Relaxed structures: P42/nmc ZrO2(001) on R-3c Ga2O3(01-12)

2 cells of ZrO2(001) on 1 of Ga2O3(01-12), with [1-10] along [2-1-10]; the film is strained by +4.6% and −2.0% in the plane and +0.0% along its normal. The learned potential PET-MAD placed the film on the substrate, for up to three pairs of terminations. DFT then relaxed up to 6 Å on each side of the interface, with the rest of the substrate held and the rest of the film rigid, and the same atoms of each slab alone.

The interface (20 Ga, 58 O and 14 Zr atoms), relaxed in r2SCAN+rVV10:
92
Lattice="4.9855 0 0 0 5.3197 0 0 0 50.4" pbc="T T F"
O 1.763 0.865 7.335
O 0.734 3.525 7.335
Ga 2.32 2.64 7.76
Ga 0.178 5.299 7.76
O 4.029 1.434 8.324
O 3.454 4.095 8.323
Ga 2.539 0.275 9.136
Ga 4.943 2.933 9.135
O 1.713 2.186 9.567
O 0.785 4.846 9.566
O 3.261 0.429 10.92
O 4.22 3.087 10.92
Ga 2.491 2.326 11.292
Ga 0.003 4.985 11.29
O 0.98 1.133 12.049
O 1.513 3.793 12.049
Ga 0 2.605 12.813
Ga 2.493 5.265 12.813
O 3.249 1.842 13.15
O 4.229 4.502 13.15
O 1.736 0.101 14.578
O 0.756 2.76 14.578
Ga 2.493 1.997 14.915
Ga 0 4.657 14.915
O 4.005 0.809 15.68
O 3.473 3.469 15.68
Ga 0 2.281 16.444
Ga 2.493 4.941 16.444
O 1.736 1.518 16.781
O 0.756 4.178 16.781
O 4.229 2.437 18.209
O 3.249 5.097 18.209
Ga 2.493 1.674 18.546
Ga 0 4.333 18.546
O 0.982 0.482 19.303
O 1.516 3.142 19.301
Ga 4.984 1.945 20.057
Ga 2.494 4.613 20.067
O 3.253 1.185 20.43
O 4.227 3.849 20.396
O 0.77 2.108 21.807
O 1.729 4.743 21.817
Ga 2.515 1.379 22.203
Ga 0 3.974 22.154
O 3.518 2.827 22.941
O 4.054 0.118 22.959
Ga 0.075 1.591 23.643
Ga 2.482 4.348 23.632
O 1.821 0.876 24.006
O 0.795 3.461 24.084
O 4.617 1.621 25.51
O 2.78 4.088 25.505
Zr 1.06 3.082 26.122
Zr 3.435 0.382 26.546
O 4.954 4.394 27.159
O 2.018 1.681 27.314
O 2.354 4.332 28.053
O 4.423 1.402 28.19
Zr 0.819 0.035 28.952
Zr 3.176 2.724 29.107
O 4.519 4.119 29.946
O 1.84 1.481 30.041
O 1.965 4.167 30.643
O 4.273 1.651 30.736
Zr 3.031 0.336 31.665
Zr 0.538 2.996 31.665
O 1.791 1.671 32.678
O 4.284 4.33 32.678
O 4.284 1.671 33.254
O 1.791 4.331 33.254
Zr 0.538 0.336 34.267
Zr 3.031 2.996 34.267
O 1.79 1.663 35.28
O 4.282 4.322 35.28
O 4.281 1.664 35.855
O 1.788 4.323 35.855
Zr 3.031 0.336 36.868
Zr 0.538 2.996 36.868
O 1.798 1.679 37.848
O 4.291 4.338 37.848
O 4.289 1.671 38.507
O 1.796 4.33 38.507
Zr 0.529 0.324 39.485
Zr 3.022 2.984 39.485
O 1.795 1.64 40.428
O 4.288 4.299 40.428
O 4.291 1.632 41.211
O 1.798 4.292 41.211
Zr 3.039 0.307 42.117
Zr 0.547 2.966 42.117
O 1.795 1.64 43.04
O 4.288 4.3 43.04

The strained slab of P42/nmc ZrO2(001) alone (28 O and 14 Zr atoms), relaxed in r2SCAN+rVV10:
42
Lattice="4.9855 0 0 0 5.3197 0 0 0 30.72" pbc="T T F"
O 4.778 2.353 6.559
O 2.285 5.013 6.559
Zr 3.596 1.048 7.444
Zr 1.103 3.708 7.444
O 2.16 2.182 8.314
O 4.652 4.842 8.314
O 4.471 1.879 9.278
O 1.977 4.539 9.279
Zr 0.496 0.323 10.2
Zr 2.989 2.983 10.199
O 1.805 1.627 11.15
O 4.297 4.287 11.15
O 4.287 1.601 11.818
O 1.793 4.262 11.817
Zr 2.998 0.312 12.798
Zr 0.505 2.972 12.798
O 1.758 1.646 13.81
O 4.251 4.306 13.81
O 4.251 1.646 14.387
O 1.758 4.306 14.387
Zr 0.505 0.312 15.4
Zr 2.998 2.972 15.4
O 1.756 1.638 16.412
O 4.249 4.298 16.412
O 4.248 1.639 16.988
O 1.755 4.299 16.988
Zr 2.998 0.312 18.001
Zr 0.505 2.972 18.001
O 1.765 1.654 18.981
O 4.258 4.314 18.981
O 4.256 1.646 19.639
O 1.763 4.306 19.639
Zr 0.496 0.3 20.618
Zr 2.988 2.96 20.618
O 1.762 1.615 21.561
O 4.255 4.275 21.561
O 4.258 1.608 22.343
O 1.765 4.268 22.343
Zr 3.006 0.282 23.25
Zr 0.514 2.942 23.25
O 1.762 1.615 24.172
O 4.255 4.275 24.172
